Relaxed structures from a DFT study of the reaction CoCp(CO)2 → Co(C5H5)(CO)* + CO* (dissociative adsorption) on bare Rh(111)

They can include metastable forms and reference structures, such as a clean host or a free molecule. Learned potentials proposed many of the starting structures, and made any amorphous part.

A slab (C7CoH5O2Rh64, net moment 1.2 μB), relaxed in r2SCAN+rVV10 with the first 32 atoms held:
79
Lattice="10.7142 0 0 -5.3571 9.2788 0 0 0 27.5" pbc="T T F"
Rh 0 1.546 6
Rh 2.679 1.546 6
Rh 5.357 1.546 6
Rh 8.036 1.546 6
Rh -1.339 3.866 6
Rh 1.339 3.866 6
Rh 4.018 3.866 6
Rh 6.696 3.866 6
Rh -2.679 6.186 6
Rh 0 6.186 6
Rh 2.679 6.186 6
Rh 5.357 6.186 6
Rh -4.018 8.506 6
Rh -1.339 8.506 6
Rh 1.339 8.506 6
Rh 4.018 8.506 6
Rh 1.339 0.773 8.187
Rh 4.018 0.773 8.187
Rh 6.696 0.773 8.187
Rh 9.375 0.773 8.187
Rh 0 3.093 8.187
Rh 2.679 3.093 8.187
Rh 5.357 3.093 8.187
Rh 8.036 3.093 8.187
Rh -1.339 5.413 8.187
Rh 1.339 5.413 8.187
Rh 4.018 5.413 8.187
Rh 6.696 5.413 8.187
Rh -2.679 7.732 8.187
Rh 0 7.732 8.187
Rh 2.679 7.732 8.187
Rh 5.357 7.732 8.187
Rh 0 0.004 10.335
Rh 2.679 0.013 10.337
Rh 5.357 0.021 10.343
Rh 8.035 0.013 10.336
Rh 1.344 2.325 10.338
Rh 4.025 2.329 10.345
Rh 6.69 2.329 10.345
Rh 9.37 2.325 10.338
Rh 0 4.641 10.343
Rh 5.357 4.638 10.346
Rh -1.345 6.96 10.337
Rh 1.345 6.96 10.337
Rh 4.02 6.954 10.337
Rh 6.694 6.954 10.337
Rh 2.699 4.631 10.37
Rh 8.015 4.631 10.371
Rh 2.66 1.547 12.497
Rh 5.358 1.546 12.508
Rh 8.055 1.547 12.497
Rh 0 1.55 12.497
Rh -1.318 3.872 12.5
Rh 1.319 3.872 12.499
Rh -2.657 6.221 12.499
Rh 0 6.201 12.495
Rh 2.657 6.221 12.499
Rh 5.358 6.236 12.482
Rh -4.017 8.519 12.493
Rh -1.336 8.517 12.483
Rh 1.336 8.517 12.483
Rh 4.018 8.519 12.493
Rh 3.982 3.891 12.676
Rh 6.732 3.89 12.678
C 4.011 4.391 14.536
C 6.712 4.375 14.541
Co 5.351 3.013 14.699
H 6.65 0.372 15.028
H 3.953 0.43 15.05
O 3.504 5.136 15.294
O 7.23 5.105 15.306
C 6.031 1.121 15.502
C 4.611 1.15 15.517
C 6.498 2.236 16.255
C 4.206 2.282 16.281
H 7.532 2.503 16.406
H 3.186 2.59 16.453
C 5.37 2.949 16.753
H 5.395 3.855 17.337

A slab (C7CoH5O2Rh64, net moment 0.8 μB), relaxed in r2SCAN+rVV10 with the first 32 atoms held:
79
Lattice="10.7142 0 0 -5.3571 9.2788 0 0 0 27.5" pbc="T T F"
Rh 0 1.546 6
Rh 2.679 1.546 6
Rh 5.357 1.546 6
Rh 8.036 1.546 6
Rh -1.339 3.866 6
Rh 1.339 3.866 6
Rh 4.018 3.866 6
Rh 6.696 3.866 6
Rh -2.679 6.186 6
Rh 0 6.186 6
Rh 2.679 6.186 6
Rh 5.357 6.186 6
Rh -4.018 8.506 6
Rh -1.339 8.506 6
Rh 1.339 8.506 6
Rh 4.018 8.506 6
Rh 1.339 0.773 8.187
Rh 4.018 0.773 8.187
Rh 6.696 0.773 8.187
Rh 9.375 0.773 8.187
Rh 0 3.093 8.187
Rh 2.679 3.093 8.187
Rh 5.357 3.093 8.187
Rh 8.036 3.093 8.187
Rh -1.339 5.413 8.187
Rh 1.339 5.413 8.187
Rh 4.018 5.413 8.187
Rh 6.696 5.413 8.187
Rh -2.679 7.732 8.187
Rh 0 7.732 8.187
Rh 2.679 7.732 8.187
Rh 5.357 7.732 8.187
Rh 2.683 0 10.336
Rh 10.71 0 10.337
Rh 1.339 2.315 10.344
Rh 6.696 2.32 10.339
Rh -0.01 4.629 10.338
Rh 2.688 4.629 10.338
Rh 5.364 4.624 10.344
Rh 8.029 4.624 10.344
Rh -1.337 6.964 10.339
Rh 1.339 6.967 10.335
Rh 4.016 6.964 10.339
Rh 6.696 6.956 10.331
Rh 5.361 0.016 10.355
Rh 8.032 0.016 10.354
Rh 4.029 2.307 10.355
Rh 9.363 2.307 10.355
Rh 0.018 1.542 12.497
Rh 2.661 1.542 12.497
Rh -1.317 3.875 12.495
Rh 1.339 3.867 12.497
Rh 3.995 3.876 12.494
Rh 6.696 3.876 12.51
Rh -2.68 6.184 12.485
Rh 0.001 6.176 12.493
Rh 2.677 6.177 12.493
Rh 5.359 6.184 12.484
Rh -4.018 8.497 12.494
Rh -1.358 8.477 12.499
Rh 1.339 8.456 12.484
Rh 4.037 8.477 12.499
Rh 5.329 1.535 12.677
Rh 8.064 1.534 12.675
C 5.339 1.043 14.538
C 8.046 1.031 14.534
Co 6.701 2.405 14.704
H 5.398 5.041 15.025
H -2.619 4.985 15.051
O 4.82 0.308 15.297
O 8.559 0.285 15.288
C 6.017 4.294 15.501
C 7.437 4.266 15.518
C 7.842 3.136 16.285
C 5.551 3.179 16.255
H 4.516 2.911 16.403
H 8.862 2.829 16.458
C 6.678 2.467 16.756
H 6.653 1.564 17.344

A slab (C7CoH5O2Rh64, net moment 1.3 μB), relaxed in r2SCAN+rVV10 with the first 32 atoms held:
79
Lattice="10.7142 0 0 -5.3571 9.2788 0 0 0 27.5" pbc="T T F"
Rh 0 1.546 6
Rh 2.679 1.546 6
Rh 5.357 1.546 6
Rh 8.036 1.546 6
Rh -1.339 3.866 6
Rh 1.339 3.866 6
Rh 4.018 3.866 6
Rh 6.696 3.866 6
Rh -2.679 6.186 6
Rh 0 6.186 6
Rh 2.679 6.186 6
Rh 5.357 6.186 6
Rh -4.018 8.506 6
Rh -1.339 8.506 6
Rh 1.339 8.506 6
Rh 4.018 8.506 6
Rh 1.339 0.773 8.187
Rh 4.018 0.773 8.187
Rh 6.696 0.773 8.187
Rh 9.375 0.773 8.187
Rh 0 3.093 8.187
Rh 2.679 3.093 8.187
Rh 5.357 3.093 8.187
Rh 8.036 3.093 8.187
Rh -1.339 5.413 8.187
Rh 1.339 5.413 8.187
Rh 4.018 5.413 8.187
Rh 6.696 5.413 8.187
Rh -2.679 7.732 8.187
Rh 0 7.732 8.187
Rh 2.679 7.732 8.187
Rh 5.357 7.732 8.187
Rh 2.682 0.004 10.337
Rh 8.028 0.001 10.338
Rh 1.345 2.32 10.337
Rh 4.019 2.32 10.346
Rh 6.685 2.321 10.345
Rh 9.364 2.314 10.336
Rh 0.001 4.634 10.337
Rh 5.353 4.629 10.345
Rh 8.017 4.629 10.343
Rh -1.343 6.963 10.337
Rh 1.338 6.958 10.343
Rh 4.015 6.952 10.338
Rh 6.686 6.952 10.337
Rh 5.354 9.277 10.335
Rh 5.354 0.022 10.37
Rh 2.696 4.626 10.37
Rh -0.011 1.54 12.493
Rh 2.635 1.521 12.482
Rh 8.045 1.529 12.497
Rh -1.351 3.863 12.483
Rh 1.298 3.867 12.499
Rh 6.697 3.866 12.508
Rh -2.687 6.177 12.483
Rh -0.013 6.178 12.495
Rh 2.663 6.201 12.5
Rh 5.347 6.202 12.497
Rh -4.029 8.498 12.494
Rh -1.359 8.47 12.499
Rh 1.344 8.485 12.499
Rh 4.014 8.504 12.497
Rh 5.354 1.503 12.678
Rh 3.979 3.886 12.678
C 4.915 1.277 14.539
C 3.563 3.616 14.538
Co 5.426 3.133 14.698
H 8.363 3.275 15.04
H 7.009 5.608 15.041
O 4.532 0.466 15.302
O 2.669 3.689 15.301
C 7.407 3.458 15.51
C 6.695 4.686 15.511
C 6.654 2.516 16.267
C 5.503 4.499 16.268
H 6.92 1.483 16.427
H 4.739 5.243 16.431
C 5.481 3.16 16.752
H 4.697 2.705 17.336

A slab (C7CoH5O2Rh64, net moment 1.9 μB), relaxed in r2SCAN+rVV10 with the first 32 atoms held:
79
Lattice="10.7142 0 0 -5.3571 9.2788 0 0 0 27.5" pbc="T T F"
Rh 0 1.546 6
Rh 2.679 1.546 6
Rh 5.357 1.546 6
Rh 8.036 1.546 6
Rh -1.339 3.866 6
Rh 1.339 3.866 6
Rh 4.018 3.866 6
Rh 6.696 3.866 6
Rh -2.679 6.186 6
Rh 0 6.186 6
Rh 2.679 6.186 6
Rh 5.357 6.186 6
Rh -4.018 8.506 6
Rh -1.339 8.506 6
Rh 1.339 8.506 6
Rh 4.018 8.506 6
Rh 1.339 0.773 8.187
Rh 4.018 0.773 8.187
Rh 6.696 0.773 8.187
Rh 9.375 0.773 8.187
Rh 0 3.093 8.187
Rh 2.679 3.093 8.187
Rh 5.357 3.093 8.187
Rh 8.036 3.093 8.187
Rh -1.339 5.413 8.187
Rh 1.339 5.413 8.187
Rh 4.018 5.413 8.187
Rh 6.696 5.413 8.187
Rh -2.679 7.732 8.187
Rh 0 7.732 8.187
Rh 2.679 7.732 8.187
Rh 5.357 7.732 8.187
Rh 2.68 0.005 10.335
Rh 8.026 0.003 10.343
Rh 10.71 -0.001 10.336
Rh 1.348 2.32 10.341
Rh 6.699 2.324 10.334
Rh 9.367 2.319 10.341
Rh -0.006 4.636 10.344
Rh 5.351 4.633 10.338
Rh 8.03 4.632 10.34
Rh -1.339 6.962 10.34
Rh 1.335 6.96 10.339
Rh 4.016 6.952 10.339
Rh 6.69 6.956 10.333
Rh 5.355 0.016 10.361
Rh 4.024 2.315 10.357
Rh 2.683 4.633 10.351
Rh -0.008 1.541 12.495
Rh 2.651 1.509 12.49
Rh 8.054 1.523 12.517
Rh -1.336 3.866 12.502
Rh 6.685 3.899 12.508
Rh -2.688 6.185 12.491
Rh -0.033 6.199 12.492
Rh 5.379 6.206 12.491
Rh -4.026 8.502 12.495
Rh -1.357 8.485 12.494
Rh 1.344 8.477 12.499
Rh 4.014 8.502 12.5
Rh 1.304 3.851 12.576
Rh 4.021 3.871 12.569
Rh 2.671 6.214 12.574
Rh 5.348 1.533 12.654
C 2.67 4.637 13.913
Co 6.824 2.413 14.512
C 5.099 1.501 14.555
H -1.347 3.751 14.933
O 2.683 4.631 15.099
O 4.357 1.158 15.395
C 8.491 3.324 15.412
H 7.09 5.066 15.539
H 9.096 1.194 15.731
C 7.299 4.03 15.761
C 8.365 1.975 15.864
C 6.442 3.122 16.429
C 7.103 1.853 16.495
H 5.446 3.336 16.785
H 6.688 0.95 16.915

A slab (C7CoH5O2Rh64, net moment 1.4 μB), relaxed in r2SCAN+rVV10 with the first 32 atoms held:
79
Lattice="10.7142 0 0 -5.3571 9.2788 0 0 0 27.5" pbc="T T F"
Rh 0 1.546 6
Rh 2.679 1.546 6
Rh 5.357 1.546 6
Rh 8.036 1.546 6
Rh -1.339 3.866 6
Rh 1.339 3.866 6
Rh 4.018 3.866 6
Rh 6.696 3.866 6
Rh -2.679 6.186 6
Rh 0 6.186 6
Rh 2.679 6.186 6
Rh 5.357 6.186 6
Rh -4.018 8.506 6
Rh -1.339 8.506 6
Rh 1.339 8.506 6
Rh 4.018 8.506 6
Rh 1.339 0.773 8.187
Rh 4.018 0.773 8.187
Rh 6.696 0.773 8.187
Rh 9.375 0.773 8.187
Rh 0 3.093 8.187
Rh 2.679 3.093 8.187
Rh 5.357 3.093 8.187
Rh 8.036 3.093 8.187
Rh -1.339 5.413 8.187
Rh 1.339 5.413 8.187
Rh 4.018 5.413 8.187
Rh 6.696 5.413 8.187
Rh -2.679 7.732 8.187
Rh 0 7.732 8.187
Rh 2.679 7.732 8.187
Rh 5.357 7.732 8.187
Rh 5.36 0.007 10.343
Rh 8.031 0.013 10.332
Rh -1.334 2.321 10.322
Rh 1.347 2.321 10.33
Rh 6.693 2.311 10.349
Rh 0.001 4.641 10.333
Rh 2.68 4.635 10.338
Rh 5.358 4.63 10.336
Rh 8.024 4.635 10.336
Rh -1.341 6.967 10.345
Rh 1.337 6.969 10.348
Rh 4.013 6.961 10.342
Rh 6.694 6.958 10.337
Rh 5.354 9.274 10.341
Rh 4.025 2.312 10.366
Rh -2.662 9.273 10.356
Rh -0.008 1.547 12.484
Rh 8.049 1.561 12.487
Rh -1.348 3.855 12.483
Rh 1.305 3.879 12.486
Rh 6.711 3.888 12.504
Rh -2.698 6.161 12.489
Rh -0.008 6.156 12.482
Rh 2.677 6.18 12.498
Rh 5.344 6.183 12.497
Rh -1.405 8.443 12.531
Rh -4.048 8.508 12.494
Rh 4.012 8.501 12.517
Rh 2.628 1.544 12.566
Rh 4.013 3.894 12.574
Rh 1.357 8.471 12.594
Rh 5.366 1.547 12.708
C 3.91 2.406 13.961
C 0.183 9.195 14.112
Co 7.061 0.817 14.553
O -0.78 8.64 14.639
O 3.801 2.44 15.141
H -1.446 2.535 15.186
C 8.509 1.89 15.604
H 4.15 9.166 15.612
C 8.639 0.489 15.84
H 6.766 3.264 15.887
C 7.196 2.279 15.992
C 7.414 0.021 16.403
C 6.524 1.129 16.5
H 1.828 8.276 16.655
H 5.495 1.096 16.822

A slab (C7CoH5O2Rh64, net moment 1.4 μB), relaxed in r2SCAN+rVV10 with the first 32 atoms held:
79
Lattice="10.7142 0 0 -5.3571 9.2788 0 0 0 27.5" pbc="T T F"
Rh 0 1.546 6
Rh 2.679 1.546 6
Rh 5.357 1.546 6
Rh 8.036 1.546 6
Rh -1.339 3.866 6
Rh 1.339 3.866 6
Rh 4.018 3.866 6
Rh 6.696 3.866 6
Rh -2.679 6.186 6
Rh 0 6.186 6
Rh 2.679 6.186 6
Rh 5.357 6.186 6
Rh -4.018 8.506 6
Rh -1.339 8.506 6
Rh 1.339 8.506 6
Rh 4.018 8.506 6
Rh 1.339 0.773 8.187
Rh 4.018 0.773 8.187
Rh 6.696 0.773 8.187
Rh 9.375 0.773 8.187
Rh 0 3.093 8.187
Rh 2.679 3.093 8.187
Rh 5.357 3.093 8.187
Rh 8.036 3.093 8.187
Rh -1.339 5.413 8.187
Rh 1.339 5.413 8.187
Rh 4.018 5.413 8.187
Rh 6.696 5.413 8.187
Rh -2.679 7.732 8.187
Rh 0 7.732 8.187
Rh 2.679 7.732 8.187
Rh 5.357 7.732 8.187
Rh 2.676 0.008 10.345
Rh 5.355 0.009 10.348
Rh 8.031 0.002 10.342
Rh 10.712 -0.001 10.337
Rh 4.021 2.327 10.343
Rh 6.692 2.333 10.331
Rh 9.371 2.315 10.34
Rh -2.673 4.64 10.322
Rh 0.008 4.64 10.33
Rh 4.019 6.95 10.335
Rh -1.338 6.961 10.332
Rh 1.34 6.954 10.338
Rh 6.685 6.955 10.335
Rh 1.356 2.314 10.358
Rh 2.686 4.632 10.366
Rh 5.353 4.63 10.35
Rh -0.03 1.549 12.493
Rh 2.615 1.485 12.533
Rh 8.029 1.542 12.517
Rh -1.347 3.866 12.483
Rh 6.71 3.884 12.486
Rh -2.688 6.176 12.483
Rh -0.035 6.199 12.486
Rh 5.372 6.209 12.504
Rh -4.037 8.482 12.489
Rh -1.347 8.475 12.482
Rh 1.338 8.499 12.498
Rh 4.005 8.503 12.497
Rh 5.374 1.512 12.59
Rh 1.289 3.864 12.567
Rh 2.674 6.213 12.572
Rh 4.028 3.868 12.71
C 2.574 4.725 13.961
C 4.207 2.23 14.116
O 3.245 1.675 14.644
Co 5.729 3.131 14.552
O 2.462 4.762 15.141
H -2.697 4.752 15.17
C 7.223 4.154 15.593
H 8.125 2.109 15.651
H 5.545 5.616 15.828
C 7.285 2.755 15.86
C 5.924 4.613 15.959
C 6.034 2.358 16.419
C 5.194 3.507 16.483
H 5.754 1.351 16.69
H 4.16 3.528 16.793

A slab (C7CoH5O2Rh64, net moment 1.4 μB), relaxed in r2SCAN+rVV10 with the first 32 atoms held:
79
Lattice="10.7142 0 0 -5.3571 9.2788 0 0 0 27.5" pbc="T T F"
Rh 0 1.546 6
Rh 2.679 1.546 6
Rh 5.357 1.546 6
Rh 8.036 1.546 6
Rh -1.339 3.866 6
Rh 1.339 3.866 6
Rh 4.018 3.866 6
Rh 6.696 3.866 6
Rh -2.679 6.186 6
Rh 0 6.186 6
Rh 2.679 6.186 6
Rh 5.357 6.186 6
Rh -4.018 8.506 6
Rh -1.339 8.506 6
Rh 1.339 8.506 6
Rh 4.018 8.506 6
Rh 1.339 0.773 8.187
Rh 4.018 0.773 8.187
Rh 6.696 0.773 8.187
Rh 9.375 0.773 8.187
Rh 0 3.093 8.187
Rh 2.679 3.093 8.187
Rh 5.357 3.093 8.187
Rh 8.036 3.093 8.187
Rh -1.339 5.413 8.187
Rh 1.339 5.413 8.187
Rh 4.018 5.413 8.187
Rh 6.696 5.413 8.187
Rh -2.679 7.732 8.187
Rh 0 7.732 8.187
Rh 2.679 7.732 8.187
Rh 5.357 7.732 8.187
Rh 2.684 0.009 10.336
Rh 5.35 0.005 10.339
Rh 1.334 2.326 10.319
Rh 4.014 2.313 10.336
Rh 9.367 2.319 10.332
Rh -0.001 4.645 10.333
Rh 2.691 4.641 10.337
Rh 8.03 4.646 10.341
Rh -4.012 6.954 10.339
Rh 4.021 6.951 10.334
Rh -5.351 9.27 10.339
Rh 6.678 2.313 10.357
Rh 5.357 4.633 10.35
Rh -1.339 6.972 10.354
Rh 1.345 6.967 10.351
Rh 2.671 9.273 10.352
Rh 0.007 1.549 12.481
Rh 2.649 1.558 12.48
Rh 8.064 1.556 12.489
Rh -1.333 3.861 12.495
Rh 1.343 3.854 12.485
Rh -2.645 6.199 12.495
Rh 0.007 6.156 12.486
Rh 2.669 6.174 12.481
Rh -4.017 8.496 12.513
Rh 1.408 8.468 12.528
Rh 4.051 8.504 12.49
Rh 5.361 1.532 12.606
Rh 6.734 3.846 12.575
Rh 4.007 3.851 12.592
Rh 5.368 6.21 12.574
Rh -1.358 8.487 12.615
C 5.381 4.662 13.912
C 5.252 0.051 14.083
Co 3.724 0.927 14.537
O 0.858 8.775 14.622
O 5.386 4.652 15.101
H 1.02 1.591 15.204
H 2.939 3.471 15.484
C 2.01 1.435 15.609
C 3.019 2.431 15.763
H -3.317 8.518 16.03
C 2.543 0.194 16.062
C 4.17 1.808 16.329
C 3.87 0.429 16.522
H 5.112 2.296 16.524
H -0.803 8.957 16.885
